Relaxed structures from a DFT study of an O vacancy holding one H in amorphous In-Zn oxide (In:Zn = 2:1)

They can include metastable forms and reference structures, such as a clean host or a free molecule. Learned potentials proposed many of the starting structures, and made any amorphous part.

A periodic cell (HIn48O95Zn24, charge +1), relaxed in r2SCAN:
168
Lattice="13.0123 0 0 0 13.0123 0 0 0 13.0123" pbc="T T T"
O 3.722 1.41 0.627
O 10.727 6.487 0.697
In 2.863 12.364 0.668
In 4.227 9.396 0.85
In 9.27 2.818 0.939
O 2.741 7.954 0.924
O 7.778 11.13 0.947
Zn 5.782 4.849 1.031
O 0.88 5.598 0.979
O 7.203 6.215 1.145
Zn 7.355 0.143 1.206
Zn 9.721 11.028 1.215
Zn 1.231 9.337 1.412
O 0.25 12.13 1.404
In 12.178 1.035 1.597
O 0.996 2.315 1.643
In 7.495 8.999 1.631
O 11.253 2.943 1.695
O 4.034 5.592 1.747
O 2.766 10.564 1.846
O 10.456 12.671 2.179
O 8.208 1.445 2.344
O 10.855 9.799 2.28
In 0.134 4.157 2.377
In 11.206 7.538 2.379
O 5.74 12.708 2.374
O 5.575 3.27 2.48
In 4.578 1.336 2.586
O 8.706 4.059 2.61
In 2.169 6.728 2.57
O 0.384 7.973 2.577
O 5.474 9.182 2.56
O 2.783 0.138 2.743
O 8.962 7.882 2.824
In 8.127 5.998 3.045
In 12.084 11.448 2.995
Zn 5.952 11.076 3.255
Zn 7.29 2.792 3.353
Zn 10.54 3.734 3.449
O 11.563 5.407 3.381
In 4.047 4.353 3.497
Zn 9.415 0.583 3.639
O 2.001 4.944 3.583
O 7.723 10.255 3.646
O 12.597 0.506 3.751
In 1.507 1.46 3.844
In 2.686 11.423 3.869
H 6.507 6.224 3.971
O 0.817 10.508 3.986
In 9.741 9.521 4.122
O 3.575 2.359 4.236
Zn 4.589 8.723 4.248
O 0.191 3.099 4.253
O 2.801 7.743 4.362
O 11.273 8.059 4.478
O 10.144 2.252 4.65
In 0.476 8.345 4.644
O 4.438 10.672 4.688
O 11.212 11.029 4.869
O 8.878 5.684 5.057
O 7.02 2.626 5.232
O 8.566 12.644 5.173
Zn 11.935 1.68 5.349
Zn 0.877 4.58 5.253
O 4.844 4.827 5.434
O 1.803 12.923 5.423
In 11.033 6.236 5.522
Zn 7.502 10.886 5.46
O 0.18 6.461 5.708
O 5.267 7.678 5.827
In 0.107 11.516 5.804
O 5.461 0.208 5.918
In 4.89 2.339 5.94
In 6.81 6.087 5.895
In 8.956 3.66 5.994
In 3.489 6.454 5.964
O 9.073 9.857 6.07
O 10.912 4.377 6.432
O 0.59 9.399 6.392
In 7.43 0.827 6.548
Zn 4.838 11.536 6.507
In 10.04 11.823 6.531
O 2.179 4.966 6.616
O 0.216 2.343 6.825
O 11.799 12.975 6.783
O 6.6 10.577 7.145
O 7.523 4.753 7.315
In 1.494 0.732 7.433
O 10.874 7.445 7.447
O 3.205 2.018 7.513
O 8.795 2.224 7.454
Zn 0.971 6.504 7.53
O 7.527 7.516 7.502
O 2.729 7.53 7.639
In 5.658 8.753 7.629
Zn 12.129 8.971 7.571
In 9.262 8.725 7.749
O 1.029 11.567 7.74
O 5.905 2.069 7.764
O 4.054 10.264 7.772
In 11.997 3.555 7.936
In 2.044 9.625 7.928
Zn 2.782 3.806 7.956
O 11.01 10.471 7.983
O 8.584 12.588 7.958
Zn 7.225 3.186 8.56
O 0.067 5.189 8.708
O 0.316 8.07 8.847
In 12.168 12.008 8.839
In 4.556 1.088 9.023
Zn 9.48 1.319 8.993
In 7.794 6.025 9.068
In 7.469 11.219 9.106
O 5.275 7.458 9.174
O 0.449 0.734 9.299
O 3.122 12.587 9.28
O 9.804 5.574 9.427
O 3.038 4.938 9.46
In 11.564 6.693 9.467
O 8.683 9.505 9.539
O 10.978 2.88 9.617
O 5.851 12.555 9.635
In 3.258 7.159 9.72
O 10.735 0.161 9.949
O 6.561 4.516 9.926
O 2.637 9.321 10.001
In 4.155 10.926 10.009
O 7.965 2.084 10.102
O 5.987 9.97 10.351
Zn 1.633 12.629 10.424
O 0.204 11.137 10.492
In 1.105 4.803 10.613
In 12.226 1.622 10.725
O 4.334 2.261 10.682
Zn 10.376 4.329 10.805
O 11.441 8.317 10.796
In 0.568 8.888 10.847
Zn 7.096 0.612 10.894
In 4.644 4.353 10.862
O 7.844 6.951 10.969
In 6.067 7.94 11.121
O 8.12 11.817 11.072
O 12.073 5.36 11.176
O 1.637 6.844 11.163
O 0.641 2.925 11.348
In 9.751 9.371 11.333
Zn 7.561 3.527 11.394
O 4.494 6.51 11.543
In 9.81 12.857 11.827
O 2.826 4.215 12.136
O 1.611 0.176 12.248
In 6.416 11.113 12.25
O 9.124 4.306 12.324
Zn 5.157 1.821 12.409
O 10.606 11.002 12.413
O 4.144 11.074 12.401
O 11.747 0.616 12.507
O 5.946 3.645 12.535
In 12.708 11.574 12.503
O 6.196 0.21 12.574
O 8.709 1.303 12.703
In 2.022 2.335 12.776
In 8.809 6.453 12.786
O 0.45 9.63 12.763
Zn 12.347 5.99 12.915
In 2.873 6.139 12.879
O 6.058 9.032 12.938
O 8.844 8.583 13.01

A periodic cell (HIn48O95Zn24, charge +1), relaxed in HSE06:
168
Lattice="13.0123 0 0 0 13.0123 0 0 0 13.0123" pbc="T T T"
O 3.714 1.418 0.616
In 2.918 12.366 0.64
O 10.722 6.522 0.701
In 9.257 2.817 0.938
O 2.754 7.945 0.931
In 4.232 9.39 0.857
Zn 5.774 4.859 1.028
O 0.874 5.595 0.995
O 7.764 11.115 0.955
O 7.211 6.217 1.148
Zn 7.349 0.157 1.194
Zn 9.719 11.044 1.22
Zn 1.237 9.325 1.394
O 0.188 12.125 1.409
In 12.152 1.03 1.581
O 0.969 2.319 1.628
In 7.493 8.996 1.616
O 11.234 2.934 1.689
O 4.024 5.587 1.75
O 2.765 10.579 1.819
O 10.44 12.676 2.19
O 8.197 1.461 2.343
O 10.842 9.807 2.301
In 0.134 4.153 2.385
In 11.201 7.553 2.383
O 5.727 12.734 2.374
O 5.556 3.272 2.483
In 4.564 1.353 2.565
O 8.685 4.076 2.596
In 2.169 6.725 2.57
O 0.388 7.976 2.586
O 5.483 9.196 2.551
O 2.778 0.146 2.727
O 8.949 7.892 2.817
In 8.119 6.012 3.049
In 12.061 11.466 3.015
Zn 5.966 11.091 3.239
Zn 7.277 2.803 3.358
Zn 10.512 3.752 3.425
O 11.574 5.4 3.379
In 4.059 4.363 3.515
Zn 9.401 0.604 3.643
O 2.015 4.943 3.572
O 12.574 0.531 3.729
O 7.72 10.263 3.674
In 1.489 1.445 3.814
In 2.67 11.428 3.833
H 6.519 6.274 3.967
O 0.814 10.522 3.991
In 9.733 9.521 4.126
O 3.597 2.35 4.244
O 0.228 3.097 4.249
Zn 4.594 8.738 4.248
O 2.8 7.743 4.353
O 11.262 8.047 4.47
In 0.469 8.346 4.643
O 10.128 2.289 4.657
O 4.407 10.685 4.664
O 11.226 11.016 4.882
O 8.869 5.676 5.053
O 6.99 2.593 5.236
Zn 0.906 4.597 5.241
O 8.604 12.645 5.195
Zn 11.932 1.717 5.323
O 4.851 4.94 5.39
O 1.772 12.945 5.407
In 11.031 6.235 5.52
Zn 7.534 10.891 5.491
O 0.173 6.466 5.706
O 5.277 7.71 5.841
In 0.122 11.496 5.815
O 5.519 0.136 5.921
In 4.879 2.184 5.926
In 6.794 6.09 5.893
In 8.94 3.668 6.004
In 3.49 6.488 5.962
O 9.102 9.845 6.081
O 0.604 9.387 6.392
O 10.88 4.404 6.456
Zn 4.849 11.476 6.498
In 10.069 11.815 6.543
In 7.459 0.815 6.557
O 2.203 4.977 6.612
O 0.16 2.373 6.838
O 11.834 12.955 6.785
O 6.62 10.542 7.17
O 7.512 4.756 7.306
In 1.423 0.763 7.394
O 3.181 1.976 7.514
O 8.776 2.23 7.453
Zn 0.975 6.497 7.529
O 7.525 7.497 7.532
O 10.868 7.452 7.455
O 2.723 7.527 7.649
In 5.668 8.738 7.646
Zn 12.131 8.968 7.572
O 1.058 11.566 7.735
O 5.873 2.029 7.753
In 9.25 8.71 7.753
O 4.06 10.237 7.783
In 11.97 3.596 7.947
Zn 2.806 3.796 7.936
In 2.052 9.621 7.933
O 11.039 10.485 7.984
O 8.601 12.575 7.953
Zn 7.176 3.173 8.546
O 0.062 5.199 8.719
In 12.186 12.006 8.84
O 0.312 8.074 8.858
In 4.544 1.054 9.035
Zn 9.475 1.343 9.002
In 7.811 6.001 9.073
In 7.491 11.215 9.111
O 5.247 7.494 9.203
O 0.462 0.723 9.291
O 9.817 5.593 9.446
O 3.164 12.542 9.369
O 3.034 4.924 9.461
In 11.574 6.703 9.479
O 8.721 9.516 9.538
O 10.992 2.889 9.626
O 5.88 12.548 9.608
In 3.249 7.15 9.727
O 10.747 0.171 9.935
O 6.545 4.518 9.906
O 2.632 9.313 10
In 4.18 10.882 10.012
O 7.955 2.092 10.105
O 6.008 9.969 10.377
Zn 1.629 12.618 10.433
O 0.191 11.142 10.502
In 1.111 4.8 10.617
In 12.238 1.617 10.706
O 4.37 2.268 10.655
Zn 10.394 4.342 10.82
O 11.45 8.318 10.803
In 0.57 8.894 10.842
Zn 7.096 0.596 10.873
In 4.636 4.351 10.86
O 7.818 6.916 10.975
In 6.065 7.925 11.135
O 8.13 11.819 11.075
O 12.092 5.366 11.185
O 1.647 6.834 11.166
O 0.659 2.91 11.318
In 9.77 9.372 11.338
Zn 7.55 3.547 11.383
O 4.486 6.495 11.545
In 9.824 12.862 11.803
O 2.815 4.207 12.141
O 1.623 0.164 12.27
O 9.12 4.307 12.328
In 6.431 11.109 12.253
Zn 5.152 1.828 12.397
O 10.599 11.011 12.413
O 4.176 11.061 12.42
O 11.759 0.617 12.484
O 5.936 3.658 12.525
In 12.703 11.567 12.511
O 6.196 0.211 12.559
O 8.739 1.281 12.721
O 0.452 9.63 12.749
In 2 2.33 12.78
In 8.801 6.455 12.791
Zn 12.341 6.004 12.926
In 2.876 6.127 12.883
O 6.051 9.019 12.939
O 8.828 8.58 12.982

A periodic cell (HIn48O95Zn24, charge -1), relaxed in r2SCAN:
168
Lattice="13.0123 0 0 0 13.0123 0 0 0 13.0123" pbc="T T T"
O 8.809 8.559 0.014
O 3.742 1.464 0.642
O 10.715 6.53 0.631
In 2.98 12.402 0.645
In 4.199 9.388 0.824
In 9.208 2.807 0.947
O 0.872 5.63 0.867
O 2.696 7.982 0.884
Zn 5.779 4.949 0.999
O 7.722 11.11 0.967
Zn 7.331 0.132 1.203
Zn 9.65 10.986 1.226
O 7.126 6.367 1.284
Zn 1.207 9.391 1.401
O 0.171 12.108 1.411
O 3.948 5.556 1.539
In 12.131 1.023 1.62
O 0.95 2.297 1.579
In 7.434 8.845 1.641
O 11.185 2.927 1.7
O 2.767 10.604 1.813
O 10.402 12.668 2.187
In 0.085 4.129 2.27
O 10.78 9.77 2.285
O 5.64 12.642 2.297
O 8.114 1.456 2.373
O 5.528 3.272 2.44
In 11.16 7.444 2.406
O 8.568 4.156 2.468
In 2.07 6.751 2.5
O 0.324 8.027 2.522
O 5.424 9.135 2.545
In 4.597 1.333 2.636
O 2.774 0.173 2.733
O 8.916 7.784 2.895
In 12.014 11.415 2.99
O 11.71 5.435 3.232
Zn 5.948 11.03 3.208
In 3.892 4.334 3.287
Zn 7.268 2.894 3.356
Zn 10.381 3.967 3.405
O 1.855 4.918 3.409
In 7.847 6.004 3.367
Zn 9.385 0.627 3.634
O 7.68 10.199 3.651
O 12.602 0.462 3.773
In 2.679 11.438 3.84
In 1.507 1.456 3.874
O 0.803 10.538 3.956
In 9.704 9.451 4.125
O 3.574 2.418 4.242
O 0.182 3.067 4.206
H 4.424 5.749 4.223
Zn 4.515 8.699 4.231
O 2.687 7.783 4.302
O 11.27 8.035 4.485
O 10.161 2.293 4.567
In 0.467 8.387 4.601
O 4.419 10.659 4.657
O 9.375 5.331 4.793
O 11.197 10.982 4.875
O 7.014 2.644 5.23
Zn 0.834 4.588 5.156
O 8.561 12.612 5.151
Zn 11.936 1.746 5.275
O 1.855 12.909 5.416
Zn 7.486 10.854 5.45
In 11.124 6.21 5.577
O 0.21 6.498 5.663
O 5.451 0.213 5.848
O 5.199 7.653 5.786
In 0.101 11.575 5.774
In 6.631 5.802 5.933
In 3.474 6.389 5.867
In 4.944 2.394 5.983
In 9.155 3.613 6.041
O 9.052 9.813 6.077
O 0.56 9.436 6.36
In 7.434 0.799 6.514
O 11.123 4.32 6.513
O 4.83 4.621 6.475
O 2.111 4.953 6.525
Zn 4.835 11.545 6.46
In 10.018 11.772 6.528
O 0.272 2.2 6.76
O 11.747 12.927 6.805
O 6.586 10.558 7.135
O 7.8 4.735 7.334
O 8.868 2.127 7.406
In 1.626 0.716 7.466
O 3.297 2.058 7.526
Zn 1.007 6.469 7.483
O 10.878 7.428 7.452
O 7.508 7.477 7.526
In 5.652 8.709 7.549
Zn 12.117 8.973 7.538
O 2.73 7.524 7.574
Zn 3.264 4.02 7.743
O 4.047 10.278 7.732
O 1.043 11.577 7.717
O 6.026 1.959 7.783
In 9.241 8.685 7.768
In 2.04 9.611 7.868
In 12.205 3.443 7.969
O 10.98 10.437 8.016
O 8.563 12.532 7.954
Zn 7.294 3.178 8.503
O 0.125 5.186 8.696
O 0.322 8.084 8.809
In 12.17 12.012 8.801
In 4.591 1.117 9.033
Zn 9.495 1.276 8.979
In 7.83 6.032 9.088
In 7.463 11.177 9.115
O 5.263 7.512 9.163
O 3.106 12.64 9.245
O 0.444 0.742 9.286
O 3.104 4.971 9.408
O 9.825 5.643 9.509
In 11.624 6.674 9.453
O 11.017 2.883 9.602
O 8.679 9.448 9.584
O 5.828 12.529 9.632
In 3.262 7.165 9.66
O 6.569 4.498 9.855
In 4.165 10.943 9.932
O 10.732 0.137 9.955
O 2.638 9.351 9.952
O 8 2.074 10.098
O 5.987 9.982 10.357
Zn 1.626 12.636 10.421
O 0.194 11.157 10.475
In 1.167 4.766 10.557
In 12.213 1.6 10.732
O 4.416 2.278 10.7
Zn 10.413 4.334 10.807
In 4.665 4.383 10.832
O 11.488 8.286 10.815
In 0.592 8.907 10.807
Zn 7.086 0.615 10.882
O 7.78 6.861 11.047
O 12.13 5.328 11.141
O 1.638 6.859 11.086
In 6.06 7.949 11.103
O 8.1 11.827 11.067
O 0.659 2.889 11.3
Zn 7.575 3.556 11.34
In 9.781 9.299 11.367
O 4.487 6.523 11.513
In 9.801 12.826 11.832
O 2.81 4.207 12.051
O 1.646 0.157 12.258
O 9.124 4.291 12.314
In 6.407 11.11 12.255
O 10.588 10.971 12.428
O 4.158 11.078 12.375
O 11.736 0.599 12.508
Zn 5.204 1.895 12.457
O 5.988 3.72 12.523
In 12.702 11.572 12.497
O 6.173 0.228 12.559
O 8.697 1.247 12.742
In 2.025 2.329 12.748
O 0.477 9.649 12.722
Zn 12.336 6.071 12.845
In 2.827 6.157 12.805
In 8.75 6.404 12.889
O 6.03 9.022 12.927

A periodic cell (HIn48O95Zn24, charge -1), relaxed in HSE06:
168
Lattice="13.0123 0 0 0 13.0123 0 0 0 13.0123" pbc="T T T"
O 8.804 8.554 0.014
O 3.722 1.454 0.624
O 10.707 6.568 0.636
In 2.989 12.386 0.63
In 4.212 9.383 0.843
In 9.214 2.809 0.948
O 0.878 5.633 0.863
O 2.719 7.967 0.888
Zn 5.769 4.946 0.991
O 7.707 11.093 0.977
Zn 7.325 0.143 1.201
Zn 9.647 11.012 1.244
O 7.14 6.346 1.286
Zn 1.216 9.37 1.38
O 0.128 12.1 1.41
O 3.939 5.542 1.544
In 12.117 1.019 1.599
O 0.936 2.301 1.553
In 7.436 8.851 1.629
O 11.185 2.916 1.689
O 2.761 10.595 1.809
O 10.397 12.678 2.199
In 0.094 4.124 2.255
O 10.766 9.782 2.312
O 5.652 12.668 2.327
O 8.119 1.466 2.37
O 5.504 3.263 2.439
In 11.157 7.44 2.422
O 8.575 4.148 2.467
In 2.071 6.747 2.492
O 0.33 8.023 2.531
In 4.574 1.333 2.604
O 5.443 9.133 2.551
O 2.766 0.156 2.716
O 8.889 7.797 2.908
In 12.001 11.433 3.005
O 11.73 5.429 3.191
Zn 5.956 11.035 3.207
Zn 7.254 2.89 3.349
In 3.882 4.323 3.291
In 7.873 5.995 3.346
Zn 10.389 3.985 3.4
O 1.857 4.923 3.393
Zn 9.384 0.653 3.641
O 12.586 0.492 3.739
O 7.685 10.226 3.686
In 1.495 1.438 3.837
In 2.664 11.428 3.82
O 0.796 10.542 3.967
In 9.695 9.459 4.134
O 3.56 2.392 4.214
O 0.213 3.069 4.192
H 4.412 5.742 4.224
Zn 4.533 8.684 4.247
O 2.686 7.766 4.3
O 11.26 8.036 4.481
O 10.158 2.331 4.586
In 0.464 8.383 4.598
O 4.393 10.651 4.645
O 9.399 5.348 4.783
O 11.212 10.994 4.884
Zn 0.821 4.624 5.127
Zn 11.95 1.79 5.238
O 6.962 2.667 5.228
O 8.584 12.651 5.179
O 1.814 12.92 5.398
Zn 7.524 10.884 5.485
In 11.091 6.257 5.629
O 0.177 6.51 5.666
In 6.525 5.552 5.78
O 5.211 7.59 5.796
In 0.11 11.543 5.789
O 5.476 0.184 5.864
In 3.447 6.401 5.875
In 4.901 2.312 5.97
In 9.167 3.647 6.054
O 9.09 9.835 6.091
O 4.761 4.523 6.419
O 0.59 9.417 6.36
In 7.436 0.822 6.527
O 11.098 4.37 6.55
O 2.09 4.969 6.518
Zn 4.86 11.498 6.451
In 10.041 11.794 6.531
O 0.211 2.229 6.78
O 11.784 12.899 6.823
O 6.604 10.539 7.155
O 7.751 4.768 7.291
In 1.554 0.733 7.429
O 8.839 2.167 7.41
O 3.258 2.008 7.523
Zn 0.989 6.465 7.489
O 10.877 7.453 7.481
In 5.722 8.66 7.534
Zn 12.148 8.97 7.548
O 2.712 7.512 7.582
Zn 3.217 3.985 7.725
O 7.584 7.58 7.671
O 4.073 10.232 7.722
O 1.069 11.569 7.713
O 5.99 1.953 7.776
In 9.287 8.765 7.819
In 2.069 9.607 7.862
O 8.573 12.544 7.947
In 12.174 3.48 7.987
O 11.011 10.441 8.003
Zn 7.248 3.192 8.491
O 0.12 5.186 8.718
O 0.315 8.069 8.833
In 12.18 12.003 8.807
In 4.575 1.085 9.029
Zn 9.479 1.303 8.988
In 7.856 6.042 9.069
In 7.487 11.198 9.133
O 5.229 7.564 9.184
O 0.462 0.716 9.281
O 3.149 12.583 9.308
O 3.102 4.958 9.395
O 9.839 5.635 9.506
In 11.625 6.678 9.477
O 11.031 2.88 9.617
O 8.764 9.547 9.631
O 5.851 12.527 9.604
In 3.257 7.156 9.658
O 6.572 4.529 9.836
O 10.738 0.146 9.941
O 2.635 9.35 9.939
In 4.21 10.895 9.883
O 7.984 2.094 10.098
O 6.014 9.991 10.389
Zn 1.633 12.599 10.42
O 0.175 11.15 10.481
In 1.172 4.766 10.567
In 12.232 1.585 10.712
O 4.449 2.285 10.661
Zn 10.425 4.339 10.82
In 4.663 4.382 10.812
O 11.5 8.28 10.838
In 0.602 8.909 10.802
Zn 7.08 0.621 10.876
O 7.78 6.859 11.045
O 1.657 6.851 11.086
In 6.062 7.938 11.107
O 8.091 11.866 11.085
O 12.142 5.331 11.157
O 0.677 2.873 11.264
Zn 7.567 3.585 11.33
In 9.813 9.302 11.407
O 4.489 6.503 11.506
In 9.811 12.836 11.812
O 2.804 4.195 12.045
O 1.65 0.138 12.262
O 9.12 4.3 12.322
In 6.408 11.116 12.266
Zn 5.183 1.901 12.44
O 10.583 10.99 12.442
O 4.191 11.067 12.434
O 11.75 0.595 12.484
O 5.971 3.729 12.502
In 12.696 11.564 12.5
O 6.173 0.243 12.562
In 2.008 2.316 12.736
O 0.486 9.651 12.706
O 8.734 1.247 12.752
In 2.839 6.142 12.803
Zn 12.33 6.092 12.857
In 8.745 6.411 12.885
O 6.026 9.001 12.93

A periodic cell (HIn48O95Zn24, charge +1), relaxed in r2SCAN:
168
Lattice="13.0123 0 0 0 13.0123 0 0 0 13.0123" pbc="T T T"
O 8.847 8.553 0.015
O 3.688 1.374 0.582
In 2.819 12.316 0.623
O 10.733 6.472 0.658
In 4.224 9.366 0.82
In 9.22 2.828 0.924
O 0.885 5.568 0.93
O 2.736 7.928 0.883
O 7.772 11.111 0.935
Zn 5.775 4.839 0.983
Zn 7.369 0.129 1.19
O 7.131 6.251 1.161
Zn 9.705 10.999 1.21
Zn 1.212 9.301 1.381
O 0.221 12.125 1.384
In 12.124 1.024 1.581
O 0.967 2.287 1.61
In 7.494 8.966 1.628
O 11.206 2.94 1.685
O 3.998 5.546 1.675
O 2.754 10.519 1.809
O 10.425 12.662 2.161
O 8.178 1.466 2.33
In 0.1 4.126 2.343
O 10.831 9.77 2.274
O 5.525 3.197 2.403
In 11.168 7.456 2.393
O 5.763 12.648 2.353
In 4.574 1.241 2.522
In 2.147 6.71 2.525
O 0.374 7.942 2.541
O 5.473 9.143 2.531
O 8.624 4.127 2.56
O 2.765 0.069 2.686
O 8.945 7.814 2.83
In 12.056 11.424 2.967
In 7.866 6.02 3.159
Zn 5.957 11.029 3.247
Zn 7.257 2.822 3.336
In 3.874 4.181 3.281
O 11.628 5.396 3.335
Zn 10.442 3.833 3.396
O 1.942 4.916 3.52
Zn 9.404 0.613 3.612
O 12.555 0.486 3.734
O 7.716 10.209 3.651
In 1.476 1.385 3.789
In 2.681 11.366 3.832
O 0.799 10.484 3.94
In 9.741 9.47 4.117
O 3.517 2.247 4.159
O 0.211 3.06 4.232
Zn 4.619 8.687 4.225
O 2.827 7.705 4.313
O 11.308 8.04 4.475
O 10.123 2.303 4.609
In 0.487 8.34 4.599
O 4.43 10.629 4.665
O 11.213 11.008 4.854
O 9.145 5.635 5.006
H 5.646 4.656 5.146
O 8.562 12.651 5.138
O 6.922 2.62 5.201
Zn 0.913 4.527 5.243
Zn 11.935 1.755 5.294
O 4.68 4.611 5.266
O 1.804 12.873 5.387
In 11.147 6.205 5.541
Zn 7.508 10.878 5.454
O 0.26 6.443 5.688
O 5.291 7.658 5.828
In 0.102 11.501 5.773
O 5.474 0.128 5.866
In 4.808 2.16 5.882
In 7.236 6.426 5.865
In 3.524 6.483 5.939
In 9.015 3.69 6.002
O 9.076 9.846 6.06
O 0.64 9.386 6.349
In 7.427 0.839 6.504
O 11.009 4.327 6.453
O 2.28 4.944 6.546
Zn 4.829 11.482 6.483
In 10.04 11.834 6.484
O 0.261 2.33 6.799
O 11.798 12.966 6.774
O 6.603 10.574 7.141
O 7.547 4.846 7.239
In 1.485 0.692 7.407
O 8.758 2.249 7.43
O 10.917 7.44 7.446
O 3.199 1.979 7.467
Zn 1.021 6.483 7.517
Zn 12.188 8.949 7.523
O 2.756 7.518 7.627
O 7.629 7.625 7.572
In 5.662 8.758 7.645
O 5.885 2.04 7.709
O 1.012 11.545 7.721
In 9.381 8.82 7.804
O 4.053 10.249 7.768
Zn 2.804 3.778 7.924
In 2.05 9.615 7.923
O 11.03 10.439 7.933
O 8.583 12.591 7.924
In 12.053 3.497 7.965
Zn 7.186 3.215 8.474
O 0.12 5.166 8.68
O 0.355 8.064 8.82
In 12.144 12.002 8.813
In 4.56 1.07 9.006
Zn 9.447 1.319 8.974
In 7.811 6.031 9.07
In 7.471 11.229 9.101
O 5.308 7.425 9.156
O 3.11 12.577 9.245
O 0.425 0.727 9.271
O 3.052 4.919 9.419
O 9.817 5.57 9.408
In 11.592 6.668 9.439
O 10.959 2.865 9.612
O 8.726 9.551 9.584
O 5.833 12.538 9.636
In 3.28 7.146 9.703
O 10.707 0.144 9.926
O 6.555 4.509 9.865
O 2.653 9.309 9.992
In 4.158 10.926 10.005
O 7.922 2.078 10.051
O 5.992 9.951 10.32
Zn 1.612 12.605 10.378
O 0.182 11.122 10.458
In 1.121 4.775 10.591
In 12.2 1.596 10.712
O 4.329 2.251 10.651
In 4.645 4.34 10.824
Zn 10.372 4.332 10.795
O 11.469 8.293 10.77
In 0.583 8.879 10.822
Zn 7.083 0.625 10.905
O 7.85 6.925 10.986
O 12.087 5.338 11.14
O 1.643 6.827 11.123
In 6.079 7.928 11.111
O 8.089 11.846 11.065
O 0.627 2.896 11.311
Zn 7.557 3.521 11.338
In 9.783 9.318 11.365
O 4.496 6.491 11.517
In 9.794 12.836 11.815
O 2.815 4.185 12.092
O 1.573 0.14 12.208
In 6.41 11.107 12.24
O 9.1 4.298 12.302
Zn 5.138 1.819 12.388
O 10.6 10.985 12.409
O 4.135 11.056 12.367
O 11.723 0.601 12.491
O 5.944 3.64 12.49
In 12.699 11.568 12.476
O 6.174 0.206 12.578
O 8.695 1.294 12.683
In 1.995 2.304 12.74
O 0.467 9.636 12.728
In 2.856 6.116 12.835
In 8.784 6.421 12.836
Zn 12.351 5.984 12.88
O 6.06 9.03 12.916
